Relaxed point defects in Ca3N2 (P-3m1)

Each is one defect in a periodic cell, named by the atoms that it adds and removes. Nearby atoms may have rearranged, and its site needn't be the most stable one. Unless it was free, the lattice is the bulk crystal's, which may come from another functional.

One N vacancy (Ca36N23, net moment 1 μB), relaxed in r2SCAN:
59
Lattice="7.7618 0 -6.5653 -3.8809 6.722 -6.5653 0 0 19.6959" pbc="T T T"
Ca 3.598 4.475 -9.127
N 1.78 5.53 -8.084
Ca 5.29 3.547 -6.673
Ca 3.627 6.368 -6.589
Ca 0.083 6.466 -6.584
N 0.006 4.498 -5.117
N 3.822 4.607 -5.069
N 5.492 1.322 -4.912
Ca -1.842 5.549 -4.115
Ca 3.712 2.567 -4.045
Ca 1.881 5.525 -4.03
Ca 2.007 0.73 -2.599
Ca 5.676 0.901 -2.558
N 0.231 1.962 -1.653
N -2.29 5.721 -1.704
N 3.862 2.015 -1.599
Ca -0.047 4.358 -1.539
N 1.862 5.702 -1.496
Ca 3.894 4.619 -1.433
Ca 2.055 2.653 -0.207
Ca 5.539 2.701 0.043
N -0.376 4.533 0.746
N 3.799 4.155 1.055
Ca 1.767 5.444 1.263
N 1.756 1.056 1.603
N 5.669 1.009 1.667
Ca -0.238 2.47 1.764
Ca 3.689 2.158 2.324
Ca -1.85 5.434 2.361
Ca 1.521 1.27 4.128
Ca 3.668 4.541 4.171
Ca 5.673 1.195 4.374
N 3.567 2.222 4.864
Ca 0.054 4.589 5.303
N -1.913 5.845 5.404
N 2.134 5.571 5.648
Ca 3.236 0.089 6.366
Ca 2.431 3.218 6.748
N -0.017 4.306 7.929
Ca -2.031 5.467 7.874
Ca 1.877 5.694 7.991
N 4.028 4.352 8.152
N 2.109 1.034 8.283
N 6.082 0.997 8.322
Ca 0.019 2.078 8.592
Ca 4.159 2.05 8.925
Ca -0.096 4.467 10.527
Ca 1.914 1.16 10.806
Ca 5.956 0.841 10.998
N 3.944 2.245 11.421
N -0.062 2.312 11.508
N -2.013 5.407 11.566
Ca 1.68 3.521 13.105
Ca -1.83 3.574 13.113
Ca -3.502 6.528 13.089
Ca -0.015 0.616 13.184
Ca 3.718 0.695 13.217
N 1.895 1.292 14.654
Ca 0.017 2.391 15.634
